Relaxed point defects in GaIn3O6 (Cm)

Each is one defect in a periodic cell, named by the atoms that it adds and removes. Nearby atoms may have rearranged, and its site needn't be the most stable one. Unless it was free, the lattice is the bulk crystal's, which may come from another functional.

In in place of one O atom (Ga9In28O53, charge +3), loosely relaxed in r2SCAN:
90
Lattice="0 9.9207 0 7.8893 4.9603 -6.0567 -11.8051 0 -6.1082" pbc="T T T"
O -4.454 9.924 -10.876
O -4.436 6.629 -10.643
O -4.434 13.218 -10.639
In -2.381 6.637 -10.288
In -2.387 9.921 -10.261
In -2.379 13.203 -10.29
O -0.315 6.592 -9.474
O -0.284 9.922 -9.472
O -0.314 13.251 -9.475
O -6.807 4.961 -9.431
O -6.818 8.298 -9.395
O -6.817 11.542 -9.396
O -2.509 8.28 -8.758
O -2.506 11.565 -8.757
O -2.605 4.96 -8.74
In 2.443 4.961 -8.154
In -0.292 8.255 -8.07
In -0.29 11.589 -8.07
In -6.881 3.31 -7.989
In -0.599 4.962 -8.004
In -6.88 6.612 -7.989
In -6.842 9.921 -7.964
O -4.75 3.304 -7.545
O -4.749 6.62 -7.546
O -4.689 9.924 -7.528
Ga -3.788 8.242 -7.398
O 2.02 8.241 -7.368
Ga -3.785 11.607 -7.398
O 2.022 11.595 -7.367
Ga -3.862 4.962 -7.339
Ga 2.764 9.918 -7.248
Ga 3.649 7.339 -7.004
Ga 3.65 12.5 -7.006
O 5.864 4.958 -6.901
O -7.308 1.648 -6.758
O -0.796 3.266 -6.798
O -7.276 4.962 -6.764
O -0.804 6.661 -6.799
O 5.453 8.16 -6.843
O -7.301 8.275 -6.755
O -0.588 9.922 -6.825
O 5.455 11.68 -6.846
O -3.264 8.198 -5.601
O -3.256 11.647 -5.601
O -9.854 3.336 -5.54
O -3.316 4.96 -5.547
O -9.855 6.582 -5.541
O -9.842 9.921 -5.499
O 3.29 9.918 -5.411
O 3.6 6.663 -5.313
O 3.607 13.174 -5.313
In -6.747 1.656 -4.862
In -0.142 3.317 -4.904
In -6.713 4.962 -4.858
In 6.284 4.962 -4.922
In -0.139 6.604 -4.909
In 6.234 8.242 -4.899
In -6.742 8.267 -4.859
In 0.08 9.922 -4.946
In 6.234 11.607 -4.901
O 1.025 4.96 -4.753
In -3.428 9.922 -4.481
O -5.706 3.29 -4.308
O -5.703 6.632 -4.305
O 0.894 8.212 -4.296
O -5.594 9.924 -4.301
O 0.897 11.63 -4.299
In -3.638 3.319 -4.216
In -3.634 6.601 -4.216
In 2.974 4.959 -4.065
In 2.939 8.273 -3.973
In 2.941 11.565 -3.974
O -1.509 9.919 -3.572
O -1.593 3.313 -3.42
O -1.588 6.598 -3.421
O -3.799 1.571 -2.606
O -3.813 4.958 -2.613
O -3.795 8.344 -2.608
O 2.747 3.344 -2.55
O 2.748 6.575 -2.547
O 2.752 9.919 -2.516
In -1.49 1.608 -2.087
In -1.489 8.308 -2.09
In -1.724 4.958 -1.957
O 0.411 4.955 -1.532
O 0.526 1.665 -1.414
O 0.526 8.247 -1.413
Ga 1.444 3.335 -1.202
Ga 1.443 6.577 -1.202
Ga 1.468 9.917 -1.16

In in place of one O atom (Ga9In28O53, charge +5), loosely relaxed in r2SCAN:
90
Lattice="0 9.9207 0 7.8893 4.9603 -6.0567 -11.8051 0 -6.1082" pbc="T T T"
O -4.43 9.924 -10.677
O -4.474 6.653 -10.434
O -4.475 13.193 -10.444
In -2.395 6.681 -10.321
In -2.398 13.157 -10.32
In -2.346 9.92 -10.155
O -0.297 6.634 -9.612
O -0.236 9.921 -9.55
O -0.301 13.203 -9.609
O -6.845 4.958 -9.522
O -6.953 8.26 -9.535
O -6.952 11.579 -9.533
O -2.642 4.959 -8.751
O -2.375 8.228 -8.648
O -2.38 11.609 -8.648
In -0.635 4.959 -8.36
In -0.091 8.247 -8.173
In -0.092 11.597 -8.171
In -6.796 3.28 -8.053
In -6.794 6.638 -8.055
In -6.881 9.918 -8.061
O 2.07 8.249 -7.559
O 2.068 11.588 -7.565
O -4.665 9.913 -7.503
O -4.698 3.289 -7.436
O -4.698 6.624 -7.434
Ga -3.816 4.956 -7.278
Ga -3.702 8.262 -7.314
Ga 2.741 9.92 -7.292
Ga -3.709 11.568 -7.316
Ga 3.65 7.312 -7.17
Ga 3.635 12.538 -7.165
O 0.1 3.559 -6.938
O -7.334 4.96 -6.923
O 5.849 4.965 -6.854
O 0.084 6.371 -6.94
O -0.373 9.922 -6.933
O -7.262 1.636 -6.827
O 5.399 8.139 -6.775
O -7.268 8.28 -6.829
O 5.388 11.709 -6.772
In 1.782 4.982 -6.48
O -2.97 4.96 -5.567
O 3.121 6.433 -5.615
O 3.102 13.423 -5.617
O -9.888 3.375 -5.515
O -9.884 6.545 -5.515
O -3.053 8.212 -5.542
O -9.938 9.919 -5.482
O -3.074 11.613 -5.543
O 3.093 9.922 -5.431
In -6.777 4.959 -5.018
In -0.428 6.621 -4.954
In -0.041 9.922 -4.969
In -6.628 1.627 -4.933
In -0.396 3.315 -4.947
In 6.385 4.964 -4.919
In -6.638 8.292 -4.935
In 6.285 8.261 -4.896
In 6.282 11.584 -4.898
O 0.859 4.976 -4.559
O -5.678 3.343 -4.458
O -5.681 6.579 -4.463
O 0.755 8.16 -4.384
O 0.755 11.679 -4.366
In -3.634 3.32 -4.206
In -3.641 6.594 -4.197
O -5.647 9.917 -4.197
In -3.537 9.916 -4.236
In 2.785 8.272 -4.028
In 2.787 11.564 -4.023
In 2.882 4.96 -3.777
O -1.502 9.917 -3.515
O -1.605 3.353 -3.348
O -1.611 6.568 -3.338
O -3.677 1.64 -2.703
O -3.681 8.279 -2.7
O -3.799 4.957 -2.622
O 2.673 9.918 -2.556
O 2.701 3.274 -2.534
O 2.703 6.646 -2.534
In -1.491 1.602 -2.083
In -1.5 8.318 -2.073
In -1.75 4.96 -1.911
O 0.381 4.96 -1.459
O 0.491 8.243 -1.351
O 0.493 1.675 -1.348
Ga 1.404 3.338 -1.166
Ga 1.405 6.583 -1.166
Ga 1.439 9.919 -1.161

In in place of one O atom (Ga9In28O53, charge -1), loosely relaxed in r2SCAN:
90
Lattice="0 9.9207 0 7.8893 4.9603 -6.0567 -11.8051 0 -6.1082" pbc="T T T"
O -4.483 10.027 -10.909
O -4.46 6.657 -10.697
O -4.448 13.21 -10.626
In -2.417 6.666 -10.323
In -2.432 9.952 -10.265
In -2.391 13.195 -10.294
O -0.429 6.737 -9.537
O -0.323 9.95 -9.47
O -0.358 13.208 -9.502
O -6.754 4.96 -9.39
O -6.808 8.274 -9.366
O -6.782 11.5 -9.324
O -2.618 4.971 -8.762
O -2.588 8.321 -8.789
O -2.541 11.565 -8.74
In -0.344 8.302 -8.057
In -0.294 11.626 -8.05
In -6.862 3.275 -7.952
In -0.619 5.048 -8.002
In -6.876 6.596 -7.951
In -6.863 9.9 -7.904
In 2.095 5.012 -7.761
O -4.742 6.594 -7.557
O -4.739 3.28 -7.521
O -4.723 9.917 -7.547
Ga -3.81 8.248 -7.39
Ga -3.789 11.566 -7.353
O 2.011 11.661 -7.371
Ga -3.851 4.939 -7.343
O 2.012 8.355 -7.339
Ga 2.846 10.038 -7.242
Ga 3.543 12.918 -7.104
Ga 3.637 7.402 -7.038
O 5.923 4.894 -6.927
O 5.489 11.682 -6.93
O -0.927 3.27 -6.787
O -1.023 6.791 -6.765
O 5.46 8.156 -6.83
O -0.668 9.97 -6.819
O -7.296 1.633 -6.683
O -7.295 4.933 -6.744
O -7.262 8.247 -6.689
O -9.911 3.369 -5.566
O -3.299 4.901 -5.564
O -9.837 6.583 -5.557
O -3.361 8.24 -5.609
O -9.882 9.922 -5.513
O -3.336 11.554 -5.541
O 3.556 6.643 -5.36
O 3.386 9.904 -5.402
O 3.878 13.087 -5.223
In -0.039 6.578 -5.018
In 0.072 9.926 -4.966
In 6.095 11.68 -4.964
In -0.164 3.318 -4.926
O 1.123 4.903 -4.852
In 6.279 4.961 -4.938
In 6.238 8.319 -4.888
In -6.739 1.59 -4.767
In -6.735 4.927 -4.829
In -6.678 8.225 -4.775
O 0.964 11.644 -4.399
O -5.704 3.264 -4.318
O -5.643 6.556 -4.326
In -3.538 6.566 -4.268
O 0.914 8.216 -4.31
In -3.501 9.865 -4.287
In -3.632 3.28 -4.197
In 3.053 4.906 -4.082
O -5.64 9.888 -4.122
In 2.962 8.253 -3.989
In 2.989 11.536 -3.991
O -1.466 9.95 -3.57
O -1.447 6.469 -3.505
O -1.569 3.291 -3.416
O -3.53 8.185 -2.831
O -3.774 1.631 -2.606
O 2.781 3.314 -2.553
O -3.791 4.922 -2.634
O 2.776 6.548 -2.564
O 2.764 9.899 -2.511
In -1.435 8.232 -2.171
In -1.51 1.596 -2.064
In -1.702 4.958 -1.952
O 0.458 4.938 -1.585
O 0.543 1.655 -1.463
O 0.563 8.221 -1.438
Ga 1.446 3.325 -1.235
Ga 1.459 6.549 -1.218
Ga 1.449 9.903 -1.179

In in place of one O atom (Ga9In28O53, charge -3), loosely relaxed in r2SCAN:
90
Lattice="0 9.9207 0 7.8893 4.9603 -6.0567 -11.8051 0 -6.1082" pbc="T T T"
In -5.1 4.79 -11.008
In -5.346 8.166 -11.049
O -4.344 9.862 -10.504
O -4.287 6.575 -10.363
In -2.236 6.622 -10.221
In -2.3 9.927 -10.189
O -4.266 13.016 -10.209
In -2.222 13.176 -10.192
O -6.762 4.938 -9.562
O -6.814 8.267 -9.587
O -6.856 11.562 -9.588
O -0.22 6.617 -9.489
O -0.247 9.939 -9.475
O -0.218 13.224 -9.462
O -2.452 4.95 -8.667
O -2.445 8.269 -8.68
O -2.394 11.552 -8.643
In -6.784 3.301 -8.123
In -6.79 6.599 -8.145
In -6.807 9.916 -8.104
In -0.367 4.956 -8.002
In -0.298 8.294 -8.049
In -0.234 11.584 -8.008
O 1.707 4.997 -7.623
O 1.81 8.367 -7.563
O -4.677 9.932 -7.581
O 1.885 11.587 -7.564
O -4.68 3.311 -7.469
O -4.685 6.621 -7.516
Ga 2.626 6.672 -7.444
Ga -3.752 4.969 -7.298
Ga -10.191 6.602 -7.276
Ga -3.741 8.279 -7.315
Ga -10.254 9.909 -7.287
Ga 2.864 9.965 -7.347
Ga -3.718 11.578 -7.315
Ga 2.762 13.304 -7.302
Ga -10.177 3.338 -7.241
O -7.263 1.657 -6.876
O -7.327 4.959 -6.919
O -7.28 8.247 -6.903
O 5.855 11.493 -6.856
O -0.705 6.653 -6.802
O 5.896 8.457 -6.83
O -0.724 9.936 -6.825
O -0.675 3.292 -6.733
In 4.723 5.106 -6.574
O -9.662 3.328 -5.457
O -3.196 4.986 -5.532
O -9.671 6.59 -5.484
O 2.94 6.645 -5.534
O -3.219 8.283 -5.544
O -9.805 9.881 -5.471
O 3.257 9.952 -5.521
O -3.209 11.545 -5.542
O 2.458 3.264 -5.383
In -6.823 4.97 -4.988
In -6.761 8.236 -4.965
In -6.693 1.697 -4.94
In 0.137 3.27 -4.886
In -0.091 6.645 -4.905
In -0.333 9.896 -4.882
In 6.424 11.527 -4.94
O -5.667 3.381 -4.564
O -5.708 9.902 -4.622
O -5.7 6.585 -4.533
O 0.839 8.336 -4.321
In -3.579 3.318 -4.218
In -3.637 6.618 -4.185
In 2.916 8.298 -4.163
In -3.682 9.92 -4.164
O 0.76 5.028 -4.072
In 2.884 4.96 -4.057
O 0.752 11.414 -4.114
In 2.852 11.519 -4.088
O -1.496 3.278 -3.484
O -1.568 6.664 -3.454
O -1.684 9.865 -3.364
O -4.095 1.727 -2.859
O -3.766 4.961 -2.68
O -3.926 8.221 -2.748
O 2.813 3.297 -2.575
O 2.816 6.633 -2.614
O 2.81 9.895 -2.573
In -1.449 4.976 -2.107
In -1.436 1.747 -1.934
In -1.519 8.229 -1.937
O 0.64 8.236 -1.354
O 0.693 1.69 -1.277
O 0.654 4.967 -1.302

In in place of one O atom (Ga9In28O53, charge +4, atomic moments summing to 0.7 μB), relaxed in r2SCAN:
90
Lattice="0 9.9207 0 7.8893 4.9603 -6.0567 -11.8051 0 -6.1082" pbc="T T T"
O -4.431 9.924 -10.71
O -4.449 6.653 -10.534
O -4.45 13.195 -10.536
In -2.386 6.673 -10.32
In -2.387 13.169 -10.32
In -2.357 9.921 -10.171
O -0.321 6.627 -9.58
O -0.321 13.214 -9.581
O -6.811 4.959 -9.487
O -6.913 8.257 -9.495
O -0.252 9.92 -9.515
O -6.914 11.583 -9.496
O -2.644 4.959 -8.756
O -2.425 8.24 -8.671
O -2.426 11.599 -8.673
In -0.64 4.96 -8.283
In -0.148 8.243 -8.127
In -0.148 11.598 -8.129
In -6.833 3.283 -8.016
In -6.833 6.635 -8.016
In -6.882 9.92 -8.03
O -4.723 3.286 -7.484
O -4.723 6.628 -7.482
O 2.057 8.256 -7.517
O -4.698 9.918 -7.54
O 2.056 11.581 -7.519
Ga -3.852 4.957 -7.306
Ga -3.741 8.268 -7.331
Ga 2.77 9.919 -7.284
Ga -3.739 11.568 -7.332
Ga 3.643 7.302 -7.15
Ga 3.64 12.539 -7.152
O -0.081 3.463 -6.91
O -7.342 4.96 -6.873
O 5.841 4.962 -6.865
O -0.084 6.456 -6.907
O -0.482 9.921 -6.908
O -7.298 1.637 -6.797
O 5.406 8.145 -6.786
O -7.299 8.282 -6.798
O 5.404 11.701 -6.786
In 1.897 4.967 -6.659
O -3.091 4.96 -5.576
O -3.153 8.24 -5.553
O -3.151 11.599 -5.554
O -9.879 3.374 -5.522
O -9.877 6.548 -5.521
O 3.19 6.49 -5.533
O -9.915 9.921 -5.497
O 3.186 13.353 -5.536
O 3.209 9.92 -5.435
In -6.775 4.963 -4.967
In -0.052 9.921 -4.971
In -6.663 1.633 -4.9
In -0.284 3.307 -4.905
In 6.37 4.964 -4.923
In -0.285 6.613 -4.902
In -6.665 8.293 -4.902
In 6.274 8.267 -4.896
In 6.274 11.581 -4.897
O 0.971 4.96 -4.691
O -5.681 3.337 -4.448
O -5.683 6.59 -4.449
O 0.807 8.208 -4.344
O 0.806 11.633 -4.341
In -3.628 3.319 -4.227
In -3.629 6.599 -4.225
O -5.651 9.923 -4.23
In -3.557 9.919 -4.232
In 2.843 8.271 -4.033
In 2.843 11.569 -4.034
In 2.935 4.959 -3.843
O -1.513 9.919 -3.523
O -1.574 3.362 -3.366
O -1.573 6.557 -3.363
O -3.658 1.664 -2.705
O -3.658 8.254 -2.706
O -3.789 4.96 -2.632
O 2.703 9.92 -2.558
O 2.707 3.297 -2.542
O 2.708 6.623 -2.542
In -1.489 1.605 -2.085
In -1.49 8.316 -2.082
In -1.745 4.96 -1.916
O 0.387 4.96 -1.488
O 0.504 1.675 -1.373
O 0.504 8.244 -1.374
Ga 1.417 3.337 -1.174
Ga 1.418 6.584 -1.174
Ga 1.456 9.921 -1.173
